Relaxed surfaces of Pd3Se2 (R32)

Miller indices refer to the conventional cell with roughly a = 6.5 Å, c = 7.9 Å. A slab's termination, or an adsorbate's site, needn't be the most stable one. Unless it was free, the lattice is the bulk crystal's, which may come from another functional.

A (10-11) slab with CO added as an adsorbate (1 C, 1 O, 12 Pd and 8 Se atoms), relaxed in r2SCAN with the first 10 atoms held:
22
Lattice="4.5344 4.5559 0 -4.5774 4.5559 0 0 0 21.139" pbc="T T F"
Se -1.134 3.452 5.866
Se 3.422 3.452 5.866
Pd -0.135 1.19 6.043
Pd -0.156 5.746 6.043
Pd -3.418 3.418 7.026
Pd 1.138 3.418 7.026
Pd -1.156 4.45 8.235
Pd 3.399 4.45 8.235
Se -3.392 5.678 8.176
Se 1.163 5.678 8.176
Pd 0.027 5.623 10.386
Pd 0.031 1.016 10.48
Se -1.158 3.266 10.45
Se -1.191 7.882 10.463
Pd 1.109 3.333 11.588
Pd 1.099 7.851 11.621
Pd -1.21 4.562 12.587
Se -3.418 5.612 12.72
Se 1.025 5.592 12.744
Pd 3.383 4.423 12.825
C 3.331 3.913 14.687
O 3.284 3.538 15.76

A (10-11) slab with CO added as an adsorbate (1 C, 1 O, 12 Pd and 8 Se atoms), relaxed in r2SCAN with the first 10 atoms held:
22
Lattice="4.5344 4.5559 0 -4.5774 4.5559 0 0 0 21.139" pbc="T T F"
Se -1.134 3.452 5.866
Se 3.422 3.452 5.866
Pd -0.135 1.19 6.043
Pd -0.156 5.746 6.043
Pd -3.418 3.418 7.026
Pd 1.138 3.418 7.026
Pd -1.156 4.45 8.235
Pd 3.399 4.45 8.235
Se -3.392 5.678 8.176
Se 1.163 5.678 8.176
Se -1.062 3.215 10.354
Se -1.249 7.863 10.435
Pd 0.064 0.968 10.486
Pd -0.154 5.556 10.542
Pd 1.167 3.369 11.673
Pd 0.633 7.8 11.964
Pd -1.362 3.869 12.779
Se -3.437 5.53 12.772
Se 0.605 5.505 12.946
Pd 3.094 5.492 12.915
C -1.386 2.428 14.231
O -1.374 2.571 15.38

A (10-11) slab with H added as an adsorbate (1 H, 12 Pd and 8 Se atoms), relaxed in HSE06+D4 with the first 10 atoms held:
21
Lattice="4.5344 4.5559 0 -4.5774 4.5559 0 0 0 21.139" pbc="T T F"
Se -1.134 3.452 5.866
Se 3.422 3.452 5.866
Pd -0.135 1.19 6.043
Pd -0.156 5.746 6.043
Pd -3.418 3.418 7.026
Pd 1.138 3.418 7.026
Pd -1.156 4.45 8.235
Pd 3.399 4.45 8.235
Se -3.392 5.678 8.176
Se 1.163 5.678 8.176
Pd 0.024 1.083 10.388
Se -1.148 3.317 10.44
Pd 0.031 5.601 10.366
Se -1.161 7.857 10.381
Pd 1.048 7.894 11.49
Pd 1.036 3.293 11.716
Pd 3.255 4.514 12.58
Pd -1.306 4.615 12.563
Se -3.594 5.526 12.696
Se 0.976 5.654 12.658
H 2.234 3.25 12.946

A (10-11) slab with CO added as an adsorbate (1 C, 1 O, 12 Pd and 8 Se atoms), relaxed in HSE06+D4 with the first 10 atoms held:
22
Lattice="4.5344 4.5559 0 -4.5774 4.5559 0 0 0 21.139" pbc="T T F"
Se -1.134 3.452 5.866
Se 3.422 3.452 5.866
Pd -0.135 1.19 6.043
Pd -0.156 5.746 6.043
Pd -3.418 3.418 7.026
Pd 1.138 3.418 7.026
Pd -1.156 4.45 8.235
Pd 3.399 4.45 8.235
Se -3.392 5.678 8.176
Se 1.163 5.678 8.176
Pd 0.032 5.613 10.339
Pd 0.065 1.016 10.405
Se -1.113 3.271 10.426
Se -1.154 7.88 10.437
Pd 1.143 3.302 11.528
Pd 1.129 7.822 11.521
Pd -1.193 4.521 12.533
Se -3.397 5.556 12.588
Se 1.038 5.554 12.617
Pd 3.405 4.419 12.713
C 3.347 4.132 14.623
O 3.295 3.917 15.73

A (10-11) slab (9 Pd and 6 Se atoms), relaxed in r2SCAN:
15
Lattice="4.5559 0 0 -0.0215 4.5559 0 0 0 25.6948" pbc="T T F"
Se 3.409 3.466 7.115
Pd 4.412 1.203 7.281
Pd 1.121 3.428 8.27
Se 1.156 1.128 9.439
Pd 3.378 4.471 9.476
Pd 4.544 1.07 11.703
Se 3.374 3.326 11.709
Pd 1.106 3.348 12.847
Se 1.139 1.08 13.986
Pd 3.378 4.476 13.992
Pd 4.549 1.071 16.219
Se 3.325 3.308 16.256
Pd 1.026 3.332 17.424
Pd 3.266 0.052 18.414
Se 0.999 1.044 18.58

A (10-14) slab (18 Pd and 12 Se atoms), relaxed in r2SCAN:
30
Lattice="6.4582 0 0 0 7.9035 0 0 0 24.4707" pbc="T T F"
Se 0.056 6.955 7.16
Se 6.344 3.144 7.581
Pd 5.121 5.204 8.193
Pd 4.548 7.82 8.266
Pd 1.86 6.532 8.78
Pd 0.481 1.078 8.875
Pd 4.666 2.646 9.323
Se 2.838 0.948 9.53
Se 3.151 4.635 9.557
Pd 0.716 3.899 9.816
Pd 3.913 6.662 10.775
Se 6.262 1.978 11.304
Se 6.357 5.941 11.284
Pd 1.434 0.018 11.418
Pd 3.879 1.375 11.814
Pd 0.65 3.951 12.657
Pd 4.663 5.308 13.053
Se 3.033 3.349 13.166
Se 3.128 7.289 13.186
Pd 0.684 6.568 13.696
Pd 3.945 1.428 14.655
Se 6.38 0.692 14.914
Se 6.067 4.379 14.941
Pd 1.437 2.681 15.148
Pd 3.71 4.249 15.596
Pd 5.089 6.698 15.69
Pd 1.319 5.41 16.204
Pd 1.892 0.123 16.278
Se 3.115 2.183 16.89
Se 3.285 6.275 17.31

A (11-23) slab (18 Pd and 12 Se atoms), relaxed in r2SCAN with the first 10 atoms held:
30
Lattice="4.5559 0 0 0.0215 10.2065 0 0 0 25.4985" pbc="T T F"
Se 3.351 0.541 11.207
Pd 3.367 3.085 11.225
Pd 4.513 5.641 11.225
Pd 1.103 9.721 11.731
Se 1.098 3.594 12.258
Se 3.351 6.67 13.241
Pd 4.491 1.564 13.258
Pd 3.367 9.215 13.258
Pd 1.082 5.645 13.764
Se 1.098 9.724 14.291
Se 3.4 8.068 6.822
Se 1.071 1.914 7.635
Pd 2.344 10.093 7.582
Pd 1.076 7.698 7.657
Pd 3.409 2.187 8.547
Se 3.367 4.696 9.179
Pd 3.352 7.285 9.22
Pd 0.038 9.89 9.213
Pd 1.106 3.592 9.561
Se 1.081 7.715 10.204
Se 3.384 2.581 15.286
Pd 3.339 5.1 15.275
Pd 4.419 7.681 15.37
Pd 1.178 1.477 15.82
Se 1.097 5.676 16.305
Pd 2.035 8.929 16.545
Pd 0.095 3.636 17.15
Pd 3.551 1.05 17.41
Se 4.224 8.824 17.63
Se 1.216 1.812 18.306

A (01-12) slab (30 Pd and 20 Se atoms), relaxed in r2SCAN with the first 24 atoms held:
50
Lattice="4.5559 0 0 0 12.9164 0 0 0 30.3491" pbc="T T F"
Se 3.372 0 11.943
Se 3.372 6.458 11.943
Se 1.119 3.229 11.979
Se 1.119 9.687 11.979
Pd 1.103 5.65 12.763
Pd 1.103 12.108 12.763
Pd 4.513 1.617 13.568
Pd 4.513 8.075 13.568
Pd 3.367 5.65 14.372
Pd 3.367 12.108 14.372
Se 1.098 0 15.192
Se 3.351 3.229 15.157
Se 1.098 6.458 15.192
Se 3.351 9.687 15.157
Pd 1.082 2.421 15.977
Pd 1.082 8.879 15.977
Pd 4.491 4.846 16.781
Pd 4.491 11.304 16.781
Pd 3.345 2.421 17.586
Pd 3.345 8.879 17.586
Se 3.329 0 18.371
Se 1.076 3.229 18.406
Se 3.329 6.458 18.371
Se 1.076 9.687 18.406
Pd 3.386 1.844 8.13
Se 0.257 12.846 8.197
Se 0.384 6.67 8.371
Se 3.229 9.781 8.767
Pd 2.491 12.136 8.867
Se 2.604 3.874 9.137
Pd 2.623 6.368 9.409
Pd 1.028 8.82 9.467
Pd 1.126 1.735 9.679
Pd 0.351 4.826 10.099
Pd 0.07 11.308 10.337
Pd 3.384 2.42 11.059
Pd 3.369 8.841 11.077
Pd 1.081 5.611 19.274
Pd 1.061 12.111 19.282
Pd 4.377 8.077 20.014
Pd 4.1 1.601 20.249
Pd 3.317 11.412 20.662
Pd 1.825 3.138 20.941
Pd 3.422 5.586 20.88
Se 1.847 0.643 21.209
Pd 1.958 8.903 21.48
Se 1.221 6.547 21.585
Se 4.064 3.441 21.981
Se 4.191 9.613 22.151
Pd 1.057 11.532 22.213
